Relaxed structures from a DFT study of interstitial Co at the Lomer edge dislocation in Si (Fd-3m)

They can include metastable forms and reference structures, such as a clean host or a free molecule. Learned potentials proposed many of the starting structures, and made any amorphous part.

The defect in the dipole's cell (CoSi560, net moment 1 μB), relaxed in r2SCAN:
561
Lattice="19.118 -19.3038 -1.9265 19.1181 19.3038 1.9234 0 0 15.3992" pbc="T T T"
Si 19.263 -17.172 0.018
Si 21.263 -15.819 0.01
Si 15.905 -11.658 0.001
Si 19.652 -11.698 0.003
Si 23.476 -11.719 0
Si 12.139 -11.552 -0.002
Si 25.453 -10.366 -0.001
Si 10.203 -10.29 -0.002
Si 14.056 -10.279 -0.001
Si 17.792 -10.296 0.001
Si 21.569 -10.315 -0.001
Si 8.264 -6.465 -0.001
Si 12.107 -6.461 -0.002
Si 15.82 -6.296 -0.001
Si 19.526 -6.181 -0.002
Si 23.39 -6.158 -0.002
Si 27.326 -6.058 -0.003
Si 31.239 -6.071 -0.003
Si 10.183 -5.23 -0.002
Si 6.478 -5.015 -0.001
Si 13.89 -5.012 -0.002
Si 17.572 -4.803 -0.002
Si 21.39 -4.796 -0.002
Si 33.284 -4.773 -0.003
Si 25.279 -4.739 -0.003
Si 29.275 -4.608 -0.003
Si 8.991 -1.236 -0.002
Si 11.374 -1.235 -0.001
Si 31.745 -0.923 -0.003
Si 34.105 -0.872 -0.004
Si 14.976 -0.756 -0.002
Co 36.26 -0.85 0.001
Si 5.386 -0.748 0
Si 18.855 -0.701 -0.002
Si 22.737 -0.663 -0.003
Si 1.462 -0.622 0
Si 26.695 -0.555 -0.003
Si 17.532 -15.675 0.085
Si 18.839 -18.571 1.899
Si 21.421 -14.462 1.937
Si 23.415 -13.115 1.93
Si 15.838 -12.966 1.929
Si 10.194 -9.007 1.923
Si 14.048 -8.995 1.923
Si 17.783 -8.963 1.926
Si 21.556 -8.932 1.926
Si 25.443 -8.936 1.925
Si 29.3 -8.945 1.925
Si 8.26 -7.743 1.923
Si 12.122 -7.736 1.923
Si 15.891 -7.607 1.924
Si 23.472 -7.555 1.925
Si 19.628 -7.544 1.925
Si 27.365 -7.497 1.927
Si 10.177 -3.983 1.923
Si 6.56 -3.711 1.923
Si 13.794 -3.71 1.923
Si 17.382 -3.447 1.922
Si 21.209 -3.426 1.922
Si 25.146 -3.344 1.924
Si 8.487 -2.468 1.923
Si 11.869 -2.471 1.923
Si 4.958 -2.087 1.92
Si 15.394 -2.089 1.923
Si 19.194 -2.044 1.923
Si 23.051 -2.016 1.924
Si 35.356 -2.009 1.887
Si 27.037 -1.908 1.931
Si 7.944 1.9 1.924
Si 12.453 1.899 1.923
Si 3.958 2.041 1.925
Si 16.46 2.026 1.923
Si 20.327 2.059 1.922
Si 24.134 2.099 1.92
Si 31.086 2.421 1.91
Si 27.679 2.461 1.902
Si 10.198 3.11 1.924
Si 14.351 3.343 1.923
Si 6.057 3.353 1.925
Si 18.305 3.439 1.923
Si 22.141 3.462 1.922
Si 25.746 3.71 1.912
Si 32.998 3.694 1.887
Si 29.391 3.954 1.905
Si 8.257 7.479 1.924
Si 12.131 7.476 1.924
Si 16.041 7.568 1.923
Si 19.886 7.566 1.923
Si 23.619 7.629 1.921
Si 27.394 7.743 1.919
Si 10.19 8.915 1.924
Si 14.057 8.927 1.923
Si 17.958 8.956 1.923
Si 21.725 8.993 1.922
Si 25.466 9.01 1.921
Si 23.665 13.007 1.922
Si 16.079 13.129 1.924
Si 19.954 13.126 1.923
Si 18.073 14.498 1.923
Si 21.906 14.501 1.923
Si 17.658 -14.369 1.994
Si 19.594 -13.026 1.954
Si 33.363 -3.445 1.982
Si 29.221 -3.195 1.964
Si 31.416 -2.061 2.015
Si 34.757 2.238 2.001
Si 19.193 -17.241 3.84
Si 21.214 -15.855 3.845
Si 17.406 -15.812 3.849
Si 12.139 -11.562 3.84
Si 10.204 -10.296 3.843
Si 8.263 -6.468 3.849
Si 12.105 -6.46 3.847
Si 15.818 -6.293 3.848
Si 19.525 -6.177 3.848
Si 23.393 -6.152 3.848
Si 10.182 -5.229 3.847
Si 6.478 -5.016 3.847
Si 13.888 -5.011 3.848
Si 17.572 -4.801 3.847
Si 21.391 -4.794 3.848
Si 8.993 -1.239 3.848
Si 11.376 -1.237 3.848
Si 5.398 -0.759 3.847
Si 14.975 -0.757 3.848
Si 1.521 -0.695 3.842
Si 18.852 -0.701 3.848
Si 22.73 -0.66 3.848
Si 35.883 -0.68 3.817
Si 31.951 -0.566 3.823
Si 7.537 0.55 3.847
Si 12.84 0.549 3.848
Si 3.595 0.68 3.843
Si 16.787 0.674 3.848
Si 20.665 0.716 3.848
Si 24.542 0.769 3.849
Si 34.122 0.793 3.819
Si 28.139 1.244 3.844
Si 30.52 1.237 3.85
Si 10.198 4.57 3.849
Si 14.225 4.74 3.849
Si 18.123 4.81 3.847
Si 21.944 4.819 3.846
Si 25.632 5.017 3.838
Si 33.052 5.006 3.825
Si 29.348 5.216 3.829
Si 12.16 6.03 3.849
Si 16.118 6.166 3.848
Si 19.988 6.198 3.847
Si 23.699 6.309 3.842
Si 27.423 6.457 3.837
Si 31.264 6.461 3.836
Si 17.951 10.349 3.847
Si 21.717 10.332 3.847
Si 25.456 10.297 3.845
Si 16.025 11.728 3.85
Si 23.609 11.688 3.845
Si 19.866 11.754 3.846
Si 18.194 15.949 3.781
Si 22.068 15.874 3.838
Si 20.253 17.296 3.823
Si 15.892 -11.656 3.853
Si 19.658 -11.684 3.873
Si 23.475 -11.718 3.854
Si 25.453 -10.366 3.853
Si 14.047 -10.275 3.851
Si 17.786 -10.298 3.851
Si 21.575 -10.306 3.861
Si 27.322 -6.067 3.864
Si 31.234 -6.086 3.869
Si 33.287 -4.814 3.892
Si 25.283 -4.736 3.851
Si 29.269 -4.628 3.88
Si 26.674 -0.543 3.85
Si 6.177 4.748 3.852
Si 8.237 6.034 3.85
Si 14.05 10.358 3.85
Si 12.112 11.795 3.854
Si 18.063 14.554 5.742
Si 18.839 -18.581 5.772
Si 17.589 -14.463 5.772
Si 21.394 -14.488 5.771
Si 19.544 -13.082 5.772
Si 23.395 -13.131 5.771
Si 15.831 -12.975 5.773
Si 10.197 -9.017 5.773
Si 14.042 -8.989 5.773
Si 17.779 -8.96 5.773
Si 29.3 -8.95 5.781
Si 21.566 -8.913 5.773
Si 25.444 -8.936 5.778
Si 8.263 -7.748 5.772
Si 12.116 -7.733 5.773
Si 15.887 -7.604 5.773
Si 19.626 -7.542 5.773
Si 23.481 -7.544 5.774
Si 27.366 -7.502 5.784
Si 10.186 -3.985 5.773
Si 6.574 -3.716 5.773
Si 13.798 -3.71 5.773
Si 17.386 -3.446 5.772
Si 21.216 -3.424 5.772
Si 33.451 -3.359 5.772
Si 25.164 -3.335 5.773
Si 29.306 -3.121 5.772
Si 8.496 -2.471 5.773
Si 11.874 -2.47 5.773
Si 4.976 -2.092 5.772
Si 15.398 -2.089 5.772
Si 19.198 -2.043 5.773
Si 23.059 -2.013 5.773
Si 35.55 -2.014 5.765
Si 27.061 -1.894 5.774
Si 31.57 -1.9 5.768
Si 7.934 1.897 5.773
Si 12.45 1.898 5.773
Si 3.932 2.027 5.772
Si 16.456 2.026 5.773
Si 20.317 2.06 5.772
Si 24.116 2.103 5.772
Si 34.535 2.115 5.764
Si 27.637 2.481 5.769
Si 31.022 2.475 5.772
Si 10.193 3.109 5.773
Si 6.04 3.346 5.772
Si 14.348 3.342 5.773
Si 18.299 3.44 5.773
Si 22.128 3.465 5.773
Si 25.714 3.726 5.771
Si 32.936 3.732 5.767
Si 29.331 3.989 5.769
Si 8.257 7.478 5.776
Si 12.132 7.475 5.775
Si 16.042 7.568 5.774
Si 19.886 7.566 5.771
Si 23.621 7.626 5.769
Si 27.395 7.738 5.764
Si 10.191 8.914 5.777
Si 14.057 8.926 5.775
Si 17.959 8.957 5.772
Si 21.728 8.991 5.77
Si 25.468 9.007 5.768
Si 23.663 13.008 5.767
Si 16.098 13.127 5.777
Si 19.939 13.151 5.752
Si 21.905 14.508 5.763
Si 19.194 -17.241 7.705
Si 21.214 -15.855 7.698
Si 17.406 -15.812 7.696
Si 15.891 -11.656 7.693
Si 19.656 -11.685 7.672
Si 23.471 -11.723 7.69
Si 12.138 -11.561 7.706
Si 25.448 -10.375 7.693
Si 10.203 -10.294 7.703
Si 14.046 -10.275 7.695
Si 17.785 -10.298 7.695
Si 21.573 -10.308 7.683
Si 8.269 -6.47 7.697
Si 12.108 -6.461 7.699
Si 15.821 -6.293 7.698
Si 19.529 -6.177 7.697
Si 23.4 -6.149 7.699
Si 31.266 -6.051 7.697
Si 27.346 -6.04 7.697
Si 10.186 -5.23 7.699
Si 6.485 -5.019 7.698
Si 13.89 -5.011 7.698
Si 17.575 -4.801 7.697
Si 21.395 -4.793 7.697
Si 33.328 -4.751 7.697
Si 25.292 -4.731 7.698
Si 29.309 -4.58 7.697
Si 8.995 -1.239 7.698
Si 11.377 -1.237 7.699
Si 5.4 -0.76 7.699
Si 14.975 -0.757 7.698
Si 1.528 -0.7 7.699
Si 18.852 -0.701 7.698
Si 22.728 -0.659 7.698
Si 35.893 -0.663 7.696
Si 26.674 -0.541 7.697
Si 31.97 -0.547 7.697
Si 7.537 0.548 7.698
Si 12.84 0.548 7.698
Si 3.594 0.675 7.699
Si 16.786 0.674 7.698
Si 20.664 0.717 7.697
Si 24.539 0.771 7.698
Si 34.103 0.783 7.696
Si 28.133 1.248 7.697
Si 30.516 1.244 7.697
Si 10.193 4.568 7.698
Si 6.165 4.74 7.697
Si 14.223 4.739 7.698
Si 18.12 4.81 7.698
Si 21.938 4.822 7.698
Si 25.617 5.029 7.698
Si 33.028 5.032 7.697
Si 29.326 5.236 7.697
Si 8.229 6.027 7.697
Si 12.158 6.028 7.698
Si 16.116 6.166 7.698
Si 19.985 6.199 7.697
Si 23.688 6.319 7.7
Si 27.405 6.472 7.698
Si 31.243 6.477 7.697
Si 17.958 10.346 7.699
Si 21.714 10.339 7.689
Si 25.458 10.293 7.695
Si 14.057 10.359 7.7
Si 16.039 11.726 7.701
Si 23.611 11.688 7.693
Si 12.113 11.787 7.713
Si 19.863 11.767 7.685
Si 18.274 15.882 7.694
Si 22.103 15.854 7.695
Si 20.294 17.264 7.693
Si 18.839 -18.571 9.646
Si 21.419 -14.464 9.607
Si 17.657 -14.37 9.551
Si 23.413 -13.118 9.614
Si 15.838 -12.966 9.616
Si 19.593 -13.027 9.59
Si 10.194 -9.007 9.624
Si 14.048 -8.995 9.622
Si 17.783 -8.963 9.62
Si 29.298 -8.951 9.611
Si 21.556 -8.932 9.617
Si 25.44 -8.941 9.613
Si 8.259 -7.741 9.625
Si 12.121 -7.736 9.624
Si 15.89 -7.607 9.622
Si 23.472 -7.556 9.618
Si 19.628 -7.544 9.62
Si 27.363 -7.504 9.609
Si 10.185 -3.985 9.624
Si 6.574 -3.716 9.623
Si 13.798 -3.71 9.623
Si 17.386 -3.447 9.622
Si 21.215 -3.425 9.622
Si 33.451 -3.359 9.621
Si 25.164 -3.335 9.621
Si 29.306 -3.121 9.622
Si 8.496 -2.471 9.623
Si 11.874 -2.47 9.624
Si 4.976 -2.093 9.625
Si 15.398 -2.089 9.623
Si 19.198 -2.044 9.623
Si 23.059 -2.013 9.622
Si 35.55 -2.015 9.628
Si 27.062 -1.894 9.62
Si 31.57 -1.9 9.626
Si 7.934 1.897 9.623
Si 12.449 1.897 9.623
Si 3.932 2.027 9.625
Si 16.456 2.026 9.623
Si 20.317 2.06 9.623
Si 24.116 2.104 9.623
Si 34.535 2.115 9.629
Si 27.637 2.48 9.625
Si 31.022 2.474 9.622
Si 10.192 3.108 9.623
Si 6.04 3.345 9.623
Si 14.348 3.342 9.623
Si 18.299 3.44 9.623
Si 22.128 3.465 9.623
Si 25.715 3.725 9.624
Si 32.936 3.731 9.626
Si 29.331 3.989 9.625
Si 8.252 7.47 9.621
Si 12.133 7.473 9.623
Si 16.045 7.567 9.623
Si 19.889 7.566 9.623
Si 23.615 7.635 9.626
Si 27.392 7.741 9.63
Si 10.186 8.902 9.622
Si 14.061 8.924 9.623
Si 17.964 8.955 9.623
Si 21.72 9.005 9.624
Si 25.466 9.011 9.626
Si 23.674 13 9.621
Si 16.106 13.133 9.623
Si 19.965 13.121 9.622
Si 18.098 14.506 9.623
Si 21.919 14.496 9.622
Si 19.262 -17.173 11.527
Si 21.263 -15.82 11.535
Si 17.532 -15.675 11.46
Si 15.905 -11.658 11.545
Si 19.651 -11.698 11.541
Si 23.476 -11.72 11.543
Si 12.139 -11.552 11.548
Si 25.453 -10.367 11.543
Si 10.203 -10.289 11.549
Si 14.056 -10.278 11.547
Si 17.792 -10.296 11.545
Si 21.569 -10.315 11.544
Si 8.263 -6.465 11.55
Si 12.107 -6.461 11.549
Si 15.82 -6.296 11.547
Si 19.526 -6.18 11.546
Si 23.39 -6.158 11.543
Si 27.321 -6.069 11.529
Si 31.233 -6.086 11.524
Si 10.183 -5.23 11.549
Si 13.89 -5.012 11.548
Si 17.573 -4.803 11.547
Si 21.391 -4.796 11.546
Si 33.286 -4.814 11.502
Si 25.28 -4.74 11.541
Si 29.268 -4.629 11.513
Si 8.993 -1.238 11.548
Si 11.376 -1.237 11.549
Si 14.975 -0.757 11.547
Si 18.852 -0.701 11.548
Si 22.729 -0.661 11.547
Si 26.674 -0.543 11.544
Si 7.537 0.55 11.55
Si 12.84 0.548 11.548
Si 16.787 0.673 11.547
Si 20.665 0.716 11.547
Si 24.541 0.768 11.546
Si 28.139 1.243 11.549
Si 30.521 1.236 11.545
Si 10.198 4.568 11.548
Si 6.176 4.745 11.546
Si 14.226 4.739 11.548
Si 18.124 4.81 11.548
Si 21.944 4.82 11.549
Si 8.235 6.03 11.547
Si 12.161 6.028 11.548
Si 16.119 6.165 11.548
Si 19.989 6.198 11.549
Si 23.698 6.313 11.55
Si 17.957 10.347 11.547
Si 14.056 10.359 11.546
Si 16.038 11.726 11.545
Si 12.112 11.787 11.533
Si 22.103 15.854 11.549
Si 6.477 -5.014 11.551
Si 5.398 -0.759 11.551
Si 1.521 -0.695 11.556
Si 35.883 -0.68 11.575
Si 31.951 -0.566 11.571
Si 3.595 0.679 11.554
Si 34.123 0.793 11.573
Si 25.631 5.019 11.555
Si 33.051 5.006 11.568
Si 29.348 5.217 11.564
Si 27.422 6.459 11.556
Si 31.264 6.461 11.556
Si 21.712 10.342 11.556
Si 25.454 10.3 11.551
Si 23.608 11.693 11.552
Si 19.86 11.77 11.561
Si 18.274 15.882 11.552
Si 20.294 17.264 11.552
Si 33.364 -3.444 13.412
Si 29.221 -3.196 13.429
Si 31.416 -2.062 13.378
Si 34.758 2.237 13.392
Si 18.786 -18.428 13.472
Si 21.42 -14.463 13.472
Si 17.636 -14.423 13.472
Si 19.572 -13.053 13.472
Si 23.414 -13.115 13.471
Si 15.855 -12.966 13.473
Si 10.196 -9.007 13.473
Si 14.05 -8.995 13.473
Si 17.784 -8.965 13.472
Si 21.557 -8.932 13.471
Si 25.443 -8.937 13.47
Si 29.3 -8.946 13.469
Si 8.261 -7.742 13.474
Si 12.123 -7.736 13.473
Si 15.892 -7.607 13.472
Si 23.473 -7.555 13.47
Si 19.628 -7.545 13.471
Si 27.365 -7.497 13.467
Si 10.178 -3.983 13.474
Si 6.56 -3.709 13.475
Si 13.795 -3.711 13.473
Si 17.383 -3.449 13.472
Si 21.209 -3.428 13.471
Si 25.145 -3.346 13.468
Si 8.487 -2.468 13.473
Si 11.869 -2.471 13.474
Si 4.958 -2.086 13.478
Si 15.395 -2.09 13.472
Si 19.194 -2.045 13.472
Si 23.051 -2.017 13.47
Si 35.357 -2.007 13.507
Si 27.036 -1.91 13.461
Si 7.943 1.899 13.473
Si 12.453 1.898 13.473
Si 3.957 2.04 13.472
Si 16.461 2.026 13.473
Si 20.327 2.059 13.473
Si 24.134 2.1 13.475
Si 31.086 2.422 13.483
Si 27.679 2.463 13.49
Si 10.198 3.109 13.473
Si 14.352 3.343 13.473
Si 6.056 3.352 13.472
Si 18.305 3.439 13.473
Si 22.141 3.462 13.473
Si 25.746 3.711 13.481
Si 32.999 3.693 13.506
Si 29.391 3.955 13.488
Si 8.257 7.478 13.471
Si 12.132 7.475 13.472
Si 16.042 7.568 13.473
Si 19.886 7.566 13.474
Si 23.619 7.629 13.473
Si 27.394 7.744 13.475
Si 10.191 8.914 13.469
Si 14.057 8.925 13.471
Si 17.958 8.957 13.474
Si 21.727 8.993 13.473
Si 25.467 9.01 13.474
Si 23.661 13.011 13.478
Si 16.097 13.127 13.469
Si 19.938 13.152 13.494
Si 21.904 14.509 13.483
Si 18.062 14.554 13.504
Si 12.84 0.548 15.398
Si 7.535 0.553 15.398
Si 3.587 0.698 15.399
Si 16.789 0.673 15.397
Si 20.67 0.714 15.397
Si 24.556 0.761 15.397
Si 30.629 1.145 15.396
Si 35.189 1.149 15.396
Si 28.207 1.198 15.395
Si 10.198 4.57 15.398
Si 6.178 4.748 15.398
Si 14.226 4.74 15.398
Si 18.123 4.81 15.398
Si 21.944 4.819 15.397
Si 25.628 5.023 15.397
Si 33.052 5.039 15.396
Si 29.347 5.226 15.396
Si 8.237 6.035 15.397
Si 12.161 6.03 15.398
Si 16.118 6.166 15.398
Si 19.988 6.197 15.398
Si 23.696 6.313 15.397
Si 27.42 6.462 15.397
Si 31.257 6.476 15.396
Si 17.951 10.349 15.399
Si 21.717 10.333 15.397
Si 25.456 10.299 15.397
Si 14.05 10.358 15.396
Si 16.025 11.728 15.397
Si 23.609 11.689 15.398
Si 12.112 11.795 15.393
Si 19.866 11.755 15.399
Si 22.068 15.875 15.408
Si 20.252 17.296 15.422
Si 18.194 15.949 15.464
